Relaxed structures from a DFT study of the asymmetric 68° grain boundary (1 -3 10)/(1 -1 -6) in Os2Al3-type Ru2Al3

They can include metastable forms and reference structures, such as a clean host or a free molecule. Learned potentials proposed many of the starting structures, and made any amorphous part.

A form of the boundary (111 Al and 74 Ru atoms), relaxed in r2SCAN:
185
Lattice="8.6729 0 -0.0009 0 9.7034 0.0055 -2.8451 -2.1184 30.1563" pbc="T T T"
Al 4.336 4.852 0
Ru 2.546 6.788 0.026
Al 7.724 0.971 0.068
Al 1.489 1.952 0.745
Ru 3.083 0.001 0.844
Ru 6.673 5.822 0.776
Al 4.885 7.762 0.801
Al 8.268 3.891 0.871
Al 2.035 4.858 1.535
Al 5.425 0.976 1.621
Al 0.133 6.783 1.643
Ru 7.209 8.73 1.577
Ru 3.619 2.927 1.673
Al 2.58 7.741 2.31
Al 0.684 -0.009 2.431
Ru 7.768 1.946 2.368
Al 5.982 3.894 2.445
Ru 4.189 5.818 2.459
Al 3.113 0.993 3.141
Ru 8.308 4.861 3.195
Al 1.254 2.939 3.26
Al 6.527 6.819 3.268
Ru 4.7 8.749 3.308
Al 7.038 -0.022 4.041
Al 3.69 3.928 4.016
Ru 0.175 7.743 3.961
Ru 5.262 1.965 4.077
Al 1.772 5.81 4.052
Ru 0.717 0.959 4.733
Al 4.227 6.742 4.71
Al 2.354 8.719 4.729
Al 7.653 2.897 4.802
Ru 5.861 4.903 4.967
Al 4.706 0.083 5.649
Al 2.79 2.031 5.614
Ru 1.287 3.92 5.616
Al -0.533 5.871 5.72
Ru 6.338 7.79 5.918
Al 5.497 3.008 6.34
Al 0.052 8.674 6.268
Ru 1.862 6.84 6.353
Ru 6.867 0.941 6.484
Al 3.488 4.814 6.64
Ru 2.334 -0.019 7.022
Al 4.01 7.716 7.005
Al 0.381 1.684 7.126
Ru 7.655 3.816 7.339
Al 5.937 5.702 7.541
Al 3.966 1.613 7.871
Al 1.251 5.128 7.922
Ru 1.991 2.892 8.419
Al 7.472 -0.506 8.461
Ru 5.032 -0.448 8.468
Ru -0.533 6.667 8.554
Al 6.329 1.92 8.766
Al 1.713 7.686 8.802
Ru 3.809 6.301 8.863
Al 1.957 0.562 9.373
Al 3.986 3.96 9.584
Al -0.313 4.024 9.668
Al 6.024 7.442 9.741
Ru -0.231 1.55 9.99
Ru 4.083 1.595 10.261
Ru 6.147 5.094 10.364
Ru 1.765 5.241 10.471
Al 3.848 8.771 10.681
Al -0.172 8.801 10.768
Al 1.855 2.702 11.098
Al -0.4 6.168 11.224
Al 6.212 2.582 11.271
Ru 6.177 -0.016 11.375
Al 4.002 6.117 11.368
Ru 1.84 0.141 11.774
Ru -0.351 3.767 12.13
Ru 3.998 3.776 12.15
Al 1.804 7.356 12.255
Al 6.169 7.392 12.418
Al -0.398 1.154 12.644
Al 4.057 1.123 12.757
Al 1.827 4.73 12.942
Al 6.154 4.718 12.915
Ru -0.336 8.284 13.191
Ru 3.981 8.256 13.173
Ru 1.82 2.294 13.701
Ru 6.175 2.267 13.733
Al -0.353 5.878 13.962
Al 3.998 5.854 14.018
Al 6.163 -0.304 14.244
Al 1.837 -0.336 14.332
Al -0.332 3.203 14.578
Al 3.99 3.203 14.576
Ru 1.814 6.812 14.812
Ru 6.168 6.824 14.847
Ru -0.343 0.778 15.31
Ru 4.011 0.79 15.345
Al 1.835 4.399 15.581
Al 6.157 4.399 15.58
Al 3.988 7.938 15.826
Al -0.338 7.906 15.914
Al 1.826 1.748 16.139
Al 6.177 1.724 16.195
Ru -0.35 5.335 16.424
Ru 4.004 5.308 16.456
Ru 1.844 -0.654 16.985
Ru 6.16 -0.682 16.966
Al -0.329 2.884 17.242
Al 3.997 2.872 17.216
Al 1.768 6.479 17.401
Al 6.223 6.448 17.513
Al -0.344 0.21 17.739
Al 4.021 0.246 17.902
Ru 1.827 3.826 18.007
Ru 6.176 3.835 18.027
Ru 3.985 7.461 18.384
Al 1.822 1.484 18.789
Ru -0.352 7.618 18.783
Al 6.225 1.434 18.933
Al -0.387 5.02 18.886
Al 3.97 4.9 19.059
Al 5.997 -1.199 19.389
Al 1.977 -1.169 19.476
Ru 4.06 2.361 19.686
Ru -0.322 2.508 19.794
Ru 1.741 6.006 19.896
Ru 6.056 6.052 20.168
Al -0.199 0.16 20.417
Al 6.138 3.578 20.489
Al 1.839 3.642 20.573
Al 3.868 7.04 20.784
Ru 2.016 1.301 21.295
Al 4.112 -0.084 21.355
Al -0.504 5.682 21.392
Ru 6.358 0.935 21.603
Ru 3.834 4.71 21.738
Al -1.647 8.108 21.696
Ru 0.792 8.05 21.69
Al 4.574 2.474 22.235
Al 1.859 5.989 22.286
Al -0.112 1.9 22.616
Ru -1.831 3.786 22.819
Al 5.444 5.918 23.032
Ru 3.491 7.621 23.135
Al 1.815 -0.114 23.153
Al 2.337 2.788 23.518
Ru -1.042 6.661 23.673
Ru 3.963 0.762 23.805
Al 0.328 4.594 23.817
Al 5.772 -1.072 23.889
Ru -0.513 -0.188 24.239
Al 6.358 1.731 24.438
Ru 4.538 3.682 24.542
Al 3.035 5.571 24.544
Al 1.118 7.519 24.508
Ru -0.036 2.699 25.19
Al 3.47 -1.117 25.428
Al 1.597 0.86 25.447
Al -1.828 4.705 25.355
Ru 5.108 6.643 25.425
Al 4.053 1.792 26.105
Al 2.135 3.674 26.141
Ru 0.563 5.637 26.08
Al -1.214 7.624 26.116
Ru 5.65 -0.142 26.196
Ru 1.125 -1.147 26.849
Al -0.702 0.783 26.889
Al 4.57 4.663 26.897
Ru -2.483 2.741 26.963
Al 2.712 6.609 27.016
Ru 1.636 1.784 27.698
Al -0.157 3.708 27.712
Al 5.14 7.611 27.726
Al 3.245 -0.139 27.848
Ru -1.943 5.656 27.789
Al 5.692 0.819 28.515
Ru 2.205 4.675 28.484
Al 0.4 6.626 28.537
Ru -1.384 -1.128 28.58
Al 3.79 2.744 28.622
Al -2.443 3.711 29.286
Ru 2.742 7.601 29.313
Al 0.939 -0.16 29.357
Ru -0.848 1.78 29.382
Al 4.335 5.65 29.412
Ru 3.279 0.814 30.131
Al -1.899 6.631 30.089

A form of the boundary (117 Al and 78 Ru atoms), relaxed in r2SCAN:
195
Lattice="8.6729 0 -0.0051 0 9.7034 0.0087 4.1054 -3.7363 31.7619" pbc="T T T"
Al 4.336 4.852 0
Ru 2.541 6.787 0.037
Al 7.735 0.979 0.073
Ru 3.07 0.002 0.844
Al 1.497 1.967 0.751
Ru 6.672 5.813 0.779
Al 4.878 7.749 0.777
Al 8.265 3.886 0.86
Al 2.037 4.857 1.548
Al 5.427 0.989 1.612
Al 8.824 6.785 1.632
Ru 7.236 8.725 1.557
Ru 3.622 2.929 1.682
Al 0.704 0.009 2.406
Ru 7.779 1.96 2.38
Al 2.571 7.769 2.361
Al 5.977 3.898 2.478
Ru 4.173 5.817 2.495
Al 3.12 0.957 3.154
Ru 8.336 4.853 3.177
Al 6.534 6.763 3.227
Ru 4.739 8.716 3.202
Al 1.272 2.943 3.267
Ru 8.91 7.766 3.94
Al 7.072 0.001 3.956
Ru 5.238 1.97 4.086
Al 3.691 3.915 4.052
Al 1.843 5.842 4.07
Ru 0.743 0.981 4.729
Al 4.234 6.793 4.764
Al 7.58 2.935 4.885
Al 2.311 8.75 4.954
Ru 5.844 4.861 5.078
Al 4.792 -0.08 5.417
Al 8.295 5.808 5.522
Ru 1.327 3.928 5.603
Ru 6.396 7.747 5.638
Al 2.894 1.886 5.655
Al 8.57 8.833 6.234
Ru 6.806 0.884 6.379
Al 5.255 2.837 6.525
Ru 1.936 6.838 6.483
Al 3.452 4.891 6.644
Al 9.222 2.029 6.96
Al 4.352 7.485 7.271
Al 6.613 6.054 7.396
Ru 2.017 0.02 7.461
Ru 7.403 3.639 7.547
Al 4.329 0.562 7.907
Ru 3.021 2.844 7.946
Al 9.616 4.663 8.28
Al 8.928 7.33 8.26
Ru 6.576 8.453 8.412
Al 7.535 1.107 8.629
Al 5.196 4.418 8.785
Al 2.806 8.156 9.131
Ru 5.43 2.127 9.31
Ru 3.098 5.719 9.308
Ru 9.582 2.241 9.392
Ru 7.534 5.849 9.687
Al 9.43 -0.169 9.949
Al 5.276 6.774 10.086
Al 5.323 -0.24 10.217
Al 7.473 3.338 10.272
Al 3.199 3.24 10.395
Ru 3.065 0.675 10.6
Al 9.692 6.716 10.674
Ru 7.43 0.764 11.019
Ru 9.648 4.363 11.247
Ru 5.275 4.462 11.297
Al 7.403 7.985 11.374
Al 3.216 8.08 11.683
Al 9.64 1.784 11.932
Al 5.254 1.866 11.903
Al 3.101 5.353 12.065
Al 7.494 5.38 12.146
Ru 9.636 -0.815 12.373
Ru 5.304 -0.705 12.568
Ru 3.128 2.931 12.897
Ru 7.453 2.976 12.904
Al 5.282 6.536 13.1
Al 9.651 6.523 13.267
Al 3.094 0.383 13.447
Al 7.503 0.335 13.528
Al 9.625 3.879 13.718
Al 5.295 3.903 13.768
Ru 7.451 7.463 13.982
Ru 3.14 7.476 14.051
Ru 5.292 1.483 14.51
Ru 9.638 1.471 14.502
Al 3.114 5.067 14.798
Al 7.473 5.067 14.805
Al 5.31 -1.148 15.146
Al 9.615 -1.114 15.06
Al 7.459 2.419 15.343
Al 3.133 2.404 15.365
Ru 5.289 5.984 15.635
Ru 9.637 6.01 15.683
Ru 3.123 -0.015 16.084
Ru 7.471 0.012 16.133
Al 5.301 3.576 16.425
Al 9.627 3.592 16.403
Al 7.45 7.144 16.622
Al 3.145 7.109 16.707
Al 5.286 0.928 16.962
Al 9.645 0.929 16.969
Ru 3.122 4.525 17.266
Ru 7.468 4.513 17.258
Ru 9.619 -1.481 17.716
Ru 5.308 -1.467 17.786
Al 7.465 2.093 17.999
Al 3.134 2.117 18.05
Al 5.257 5.661 18.24
Al 9.665 5.613 18.321
Al 3.108 -0.527 18.5
Al 7.478 -0.54 18.667
Ru 5.307 3.02 18.863
Ru 9.631 3.065 18.87
Ru 7.456 6.701 19.199
Ru 3.123 6.81 19.395
Al 5.265 0.616 19.622
Al 9.658 0.642 19.703
Al 3.12 4.212 19.836
Al 7.506 4.13 19.865
Al 9.544 -2.084 20.084
Al 5.357 -1.99 20.394
Ru 7.485 1.534 20.47
Ru 3.111 1.632 20.521
Ru 5.33 5.232 20.749
Al 3.068 -0.72 21.094
Ru 9.695 5.32 21.168
Al 9.56 2.755 21.372
Al 5.287 2.658 21.496
Al 7.437 6.235 21.55
Al 7.483 -0.778 21.681
Al 3.33 6.164 21.818
Ru 5.226 0.147 22.081
Ru 3.178 3.755 22.375
Ru 9.662 0.277 22.46
Ru 7.329 3.868 22.457
Al 9.954 -2.161 22.637
Al 7.564 1.577 22.983
Al 5.225 4.888 23.138
Ru 6.184 -2.457 23.355
Al 3.831 -1.334 23.507
Al 3.144 1.333 23.488
Ru 9.739 3.151 23.821
Al 8.431 5.433 23.86
Ru 5.357 2.356 24.22
Ru 10.743 5.976 24.307
Al 6.146 -0.058 24.372
Al 8.408 -1.489 24.497
Al 3.538 3.967 24.808
Al 9.307 1.104 25.124
Al 7.505 3.159 25.243
Ru 10.824 -0.842 25.284
Ru 5.953 5.112 25.388
Al 4.19 -2.838 25.534
Ru 6.364 -1.751 26.13
Al 9.866 4.11 26.112
Al 4.464 0.188 26.245
Ru 11.432 2.068 26.165
Al 7.968 6.076 26.351
Ru 6.916 1.134 26.689
Al 10.449 -2.754 26.814
Al 5.179 3.061 26.882
Al 8.526 -0.798 27.004
Ru 12.017 5.015 27.038
Al 10.917 0.154 27.697
Al 9.069 2.081 27.716
Ru 7.521 4.026 27.682
Ru 3.85 -1.771 27.828
Al 5.688 5.995 27.812
Al 6.225 -0.767 28.541
Al 11.488 3.053 28.5
Ru 8.02 -2.721 28.566
Ru 4.424 1.143 28.591
Al 9.64 5.039 28.613
Ru 8.586 0.179 29.273
Al 6.783 2.097 29.289
Al 10.189 -1.773 29.407
Ru 4.981 4.036 29.387
Al 12.056 5.987 29.361
Al 3.935 -0.79 30.136
Ru 9.138 3.067 30.086
Ru 5.524 -2.729 30.211
Al 10.722 1.139 30.22
Al 7.333 5.007 30.156
Al 4.495 2.11 30.908
Ru 9.689 5.994 30.924
Al 7.882 -1.753 30.99
Ru 6.088 0.183 30.988
Al 11.263 4.029 31.017
Ru 10.218 -0.791 31.73
Al 5.025 5.017 31.695

A form of the boundary (117 Al and 78 Ru atoms), relaxed in r2SCAN:
195
Lattice="8.6729 0 0.0019 0 9.7034 0.0074 -4.2237 -4.0216 31.9907" pbc="T T T"
Ru 2.55 6.786 0.03
Al 7.724 0.976 0.08
Al 1.501 1.963 0.736
Ru 3.076 0.006 0.836
Ru 6.667 5.813 0.787
Al 4.88 7.762 0.806
Al 8.259 3.88 0.863
Al 2.041 4.855 1.54
Al 5.422 0.98 1.632
Al 0.142 6.781 1.626
Ru 7.225 8.725 1.572
Ru 3.631 2.927 1.668
Al 2.576 7.761 2.329
Al 0.698 0.011 2.403
Ru 7.759 1.956 2.379
Al 5.98 3.888 2.49
Ru 4.181 5.817 2.495
Al 3.11 0.986 3.155
Ru -0.341 4.85 3.171
Al 6.52 6.774 3.248
Al 1.255 2.936 3.253
Ru 4.707 8.738 3.262
Ru 0.221 7.75 3.917
Al 7.056 -0.007 3.996
Al 3.692 3.889 4.014
Ru 5.24 1.956 4.134
Al 1.853 5.837 4.058
Ru 0.752 0.978 4.693
Al 4.247 6.819 4.783
Al 2.343 8.738 4.814
Al 7.598 2.905 4.894
Ru 5.844 4.846 5.088
Al -0.394 5.819 5.499
Al 4.737 0.019 5.593
Ru 1.333 3.924 5.596
Al 2.899 1.925 5.687
Ru 6.34 7.765 5.684
Al -0.101 8.735 6.224
Ru 6.918 0.857 6.419
Ru 1.906 6.851 6.441
Al 3.538 4.977 6.473
Al 5.271 2.755 6.597
Al 0.642 1.971 6.969
Ru 2.117 -0.108 7.132
Al 4.252 7.835 7.3
Al 6.622 6.051 7.432
Ru 7.444 3.536 7.538
Ru 3.119 3.196 7.995
Al 0.847 4.702 8.055
Al 0.421 7.386 8.389
Ru 6.735 8.38 8.469
Al 3.53 0.778 8.718
Al -0.928 0.95 8.678
Al 5.414 4.233 8.888
Ru 5.547 1.916 9.349
Ru 2.948 7.853 9.323
Ru 1.134 2.116 9.447
Al 3.05 5.366 9.45
Ru -1.04 5.723 9.708
Al 1.127 -0.253 10.052
Al 5.347 6.663 10.19
Al 5.374 -0.415 10.275
Al -1.032 3.176 10.323
Al 3.422 2.968 10.544
Al 1.138 6.671 10.756
Ru -1.063 0.602 11.054
Ru 3.288 0.591 11.133
Ru 1.201 4.257 11.263
Ru 5.447 4.307 11.385
Al -1.136 7.863 11.454
Al 3.398 7.918 11.784
Al 1.11 1.673 12.025
Al 5.488 1.716 12.017
Al -0.988 5.232 12.194
Al 3.291 5.16 12.297
Ru 1.124 -0.938 12.5
Ru 5.501 -0.837 12.684
Ru -1.03 2.828 12.993
Ru 3.317 2.809 13.059
Al 5.477 6.406 13.194
Al 1.157 6.409 13.351
Al -0.984 0.188 13.617
Al 3.291 0.2 13.662
Al 1.137 3.76 13.796
Al 5.487 3.768 13.878
Ru -1.036 7.311 14.083
Ru 3.324 7.31 14.164
Ru 1.144 1.346 14.612
Ru 5.482 1.346 14.638
Al -1.017 4.925 14.896
Al 3.303 4.9 14.947
Al 1.126 -1.25 15.168
Al 5.494 -1.29 15.254
Al -1.031 2.276 15.453
Al 3.32 2.254 15.511
Ru 5.479 5.847 15.748
Ru 1.144 5.87 15.771
Ru 3.312 -0.164 16.224
Ru -1.023 -0.141 16.246
Al 5.487 3.431 16.542
Al 1.136 3.452 16.484
Al -1.038 6.996 16.74
Al 3.33 6.956 16.826
Al 1.153 0.806 17.047
Al 5.473 0.781 17.099
Ru -1.026 4.36 17.356
Ru 3.312 4.36 17.383
Ru 1.132 -1.604 17.83
Ru 5.492 -1.605 17.912
Al -1.031 1.938 18.117
Al 3.319 1.946 18.199
Al 1.165 5.506 18.333
Al 5.44 5.518 18.377
Al 3.299 -0.703 18.643
Al -1.021 -0.699 18.801
Ru 1.139 2.897 18.936
Ru 5.486 2.879 19.001
Ru -1.045 6.543 19.31
Ru 3.332 6.644 19.495
Al 1.165 0.546 19.697
Al 5.444 0.474 19.8
Al -1.032 3.99 19.978
Al 3.346 4.033 19.97
Al 1.058 -2.212 20.21
Al 5.592 -2.157 20.541
Ru -0.991 1.399 20.61
Ru 3.255 1.449 20.731
Ru 1.168 5.115 20.862
Ru 5.519 5.104 20.941
Al 3.318 -0.965 21.238
Al 1.034 2.738 21.45
Al 5.488 2.53 21.671
Al -0.918 6.121 21.72
Al -0.891 -0.957 21.804
Al 3.329 5.959 21.943
Ru 5.496 -0.016 22.287
Al 1.406 0.34 22.545
Ru 3.322 3.59 22.548
Ru -1.091 3.79 22.645
Ru 1.508 -2.147 22.672
Al -0.958 1.473 23.107
Al 5.384 4.756 23.316
Al 0.926 4.928 23.276
Ru -2.278 -2.673 23.526
Al 4.035 -1.68 23.606
Al 3.609 1.004 23.94
Ru 1.337 2.51 24
Ru -2.988 2.17 24.457
Al -2.166 -0.345 24.563
Al 0.204 -2.128 24.695
Ru 2.339 5.814 24.863
Al 3.814 3.735 25.026
Al -0.815 2.951 25.398
Al 0.918 0.729 25.522
Ru 2.55 -1.145 25.553
Ru -2.462 4.849 25.576
Al 4.557 -3.029 25.771
Ru -1.884 -2.059 26.31
Al 1.557 3.781 26.308
Ru 3.123 1.782 26.399
Al -0.281 5.687 26.402
Al 4.85 -0.113 26.495
Ru -1.388 0.86 26.907
Al -3.142 2.801 27.101
Al 2.113 -3.032 27.181
Al 0.209 -1.113 27.212
Ru 3.704 4.729 27.302
Al 2.603 -0.131 27.936
Ru -0.784 3.75 27.86
Al 0.764 1.817 27.98
Al -2.6 5.713 27.999
Ru 4.235 -2.044 28.078
Ru -0.251 -3.032 28.733
Al -2.064 -1.068 28.747
Al 3.201 2.77 28.742
Ru 4.797 0.856 28.824
Al 1.346 4.72 28.839
Ru 0.275 -0.111 29.5
Al -1.524 1.818 29.505
Ru -3.303 3.75 29.615
Al 3.758 5.695 29.592
Al 1.881 -2.055 29.666
Ru 0.825 2.78 30.327
Ru -2.769 -3.019 30.422
Al 4.314 -1.075 30.369
Al -0.966 4.726 30.362
Al 2.415 0.851 30.454
Al -3.803 1.826 31.132
Al -0.424 -2.056 31.188
Ru -2.211 -0.107 31.208
Ru 1.38 5.7 31.159
Al 2.955 3.743 31.259
Al -3.267 4.73 31.915
Ru 1.906 -1.08 31.965
Al 0.113 0.83 31.991

A form of the boundary (108 Al and 72 Ru atoms), relaxed in r2SCAN:
180
Lattice="8.6729 0 -0.0031 0 9.7034 0.0112 4.3245 4.2856 29.4488" pbc="T T T"
Al 1.224 5.351 0.338
Al 4.606 1.452 0.41
Ru 2.809 3.388 0.425
Ru 6.395 9.216 0.379
Al 7.995 7.289 0.496
Al 1.776 8.271 1.138
Al 8.529 0.482 1.236
Ru 6.923 2.418 1.181
Al 5.151 4.361 1.203
Ru 3.356 6.325 1.274
Al 2.3 1.447 1.93
Al 0.399 3.381 1.986
Ru 7.492 5.333 1.971
Al 5.702 7.3 2.052
Ru 3.9 9.235 2.09
Al 2.839 4.36 2.693
Al 0.995 6.348 2.832
Ru 8.059 8.268 2.789
Al 6.241 0.514 2.877
Ru 4.424 2.435 2.932
Ru 8.606 1.447 3.534
Al 3.422 7.327 3.632
Al 6.746 3.368 3.666
Ru 4.984 5.334 3.689
Al 1.536 9.22 3.666
Ru 9.113 4.349 4.282
Al 7.353 6.305 4.345
Al 2.115 2.425 4.403
Al 3.951 10.178 4.443
Ru 5.575 8.314 4.531
Al 2.522 5.335 5.127
Ru 1.063 7.289 5.191
Al 4.454 3.454 5.257
Al 7.876 9.291 5.266
Ru 6.084 1.472 5.502
Al 8.488 2.415 5.767
Al 5.188 6.391 5.894
Ru 1.589 10.241 5.987
Al 3.146 8.203 6.24
Ru 6.493 4.329 6.357
Al 8.703 5.111 6.58
Ru 7.384 7.295 6.724
Ru 2.024 3.404 6.759
Al 3.81 1.58 6.905
Al 5.532 9.037 7.104
Al 3.456 5.22 7.509
Al 9.52 8.481 7.547
Al 7.163 2.545 7.874
Ru 1.281 6.207 8.182
Ru 5.388 6.388 8.332
Ru 7.595 9.904 8.29
Al 9.869 1.242 8.485
Ru 3.258 9.562 8.456
Al 5.277 3.964 8.808
Al 9.707 3.856 8.968
Al 7.683 7.292 9.197
Al 3.244 7.245 9.343
Al 5.362 10.729 9.357
Ru 7.516 4.751 9.545
Ru 3.198 4.767 9.859
Ru 9.736 8.516 10.131
Ru 5.433 8.407 10.152
Al 3.123 2.287 10.313
Al 7.689 2.321 10.394
Al 9.696 5.915 10.749
Al 5.406 5.795 10.83
Al 7.564 9.398 10.91
Al 3.263 9.376 11.013
Ru 5.388 3.177 11.151
Ru 9.74 3.344 11.364
Ru 7.573 6.964 11.739
Ru 3.239 6.982 11.816
Al 9.733 10.579 11.91
Al 5.429 10.525 12.051
Al 7.532 4.381 12.252
Al 3.281 4.334 12.376
Al 5.416 7.903 12.605
Al 9.733 7.95 12.581
Ru 3.229 11.465 12.828
Ru 7.584 11.501 12.842
Ru 5.411 5.469 13.349
Ru 9.746 5.51 13.341
Al 7.567 9.102 13.633
Al 3.245 9.067 13.666
Al 5.402 2.888 13.889
Al 9.758 2.881 13.949
Al 3.242 6.411 14.233
Al 7.577 6.416 14.181
Ru 5.413 10.027 14.517
Ru 9.735 10.022 14.471
Ru 7.574 3.997 14.929
Ru 3.252 4.001 14.975
Al 9.745 7.612 15.213
Al 5.41 7.607 15.265
Al 3.229 11.142 15.496
Al 7.585 11.136 15.556
Al 5.42 4.922 15.813
Al 9.742 4.956 15.779
Ru 3.241 8.513 16.105
Ru 7.576 8.555 16.097
Ru 5.403 2.522 16.603
Ru 9.758 2.558 16.618
Al 7.571 6.12 16.841
Al 3.254 6.073 16.864
Al 9.706 9.689 17.07
Al 5.455 9.642 17.193
Al 7.558 3.498 17.394
Al 3.254 3.444 17.535
Ru 9.748 7.041 17.629
Ru 5.414 7.06 17.706
Ru 3.247 10.679 18.082
Ru 7.599 10.846 18.295
Al 9.723 4.647 18.432
Al 5.423 4.625 18.535
Al 7.581 8.228 18.616
Al 3.291 8.109 18.697
Al 5.297 11.702 19.052
Al 9.864 11.736 19.132
Ru 3.251 5.507 19.314
Ru 7.554 5.617 19.293
Ru 9.789 9.256 19.587
Ru 5.471 9.273 19.9
Al 7.625 3.295 20.088
Al 9.743 6.778 20.103
Al 5.304 6.731 20.248
Al 3.28 10.167 20.477
Al 7.71 10.06 20.638
Al 3.118 3.077 20.949
Ru 9.729 4.461 20.989
Ru 7.599 7.635 21.113
Ru 5.392 4.119 21.155
Ru 11.706 7.817 21.264
Al 5.824 11.478 21.571
Al 3.467 5.542 21.898
Al 9.531 8.803 21.936
Al 7.455 4.986 22.341
Al 9.177 12.443 22.54
Ru 5.603 6.728 22.722
Ru 10.963 10.619 22.687
Al 4.284 8.912 22.866
Ru 6.494 9.694 23.088
Al 9.84 5.82 23.206
Ru 11.398 3.782 23.458
Al 7.799 7.632 23.551
Al 4.499 11.608 23.679
Ru 6.903 12.551 23.944
Al 5.111 4.732 24.179
Al 8.533 10.569 24.188
Ru 11.924 6.735 24.255
Al 10.465 8.688 24.318
Ru 7.412 5.709 24.914
Al 9.036 3.845 25.003
Al 10.872 11.598 25.042
Al 5.634 7.718 25.101
Ru 3.874 9.674 25.164
Al 11.451 4.803 25.78
Al 9.565 6.696 25.813
Ru 8.003 8.689 25.757
Al 6.241 10.655 25.779
Ru 4.381 12.576 25.911
Ru 8.562 11.588 26.514
Al 11.992 7.676 26.613
Al 6.746 13.509 26.569
Ru 4.928 5.755 26.657
Al 10.148 9.663 26.752
Ru 9.087 4.788 27.355
Al 7.285 6.723 27.393
Ru 5.495 8.69 27.474
Al 12.587 10.642 27.46
Al 10.687 12.576 27.516
Ru 9.63 7.699 28.172
Al 7.835 9.662 28.242
Al 4.458 13.541 28.209
Al 11.211 5.753 28.307
Ru 6.064 11.605 28.265
Al 4.992 6.734 28.95
Ru 10.178 10.635 29.02
Al 8.381 12.571 29.035
Ru 6.592 4.807 29.066
Al 11.763 8.672 29.107
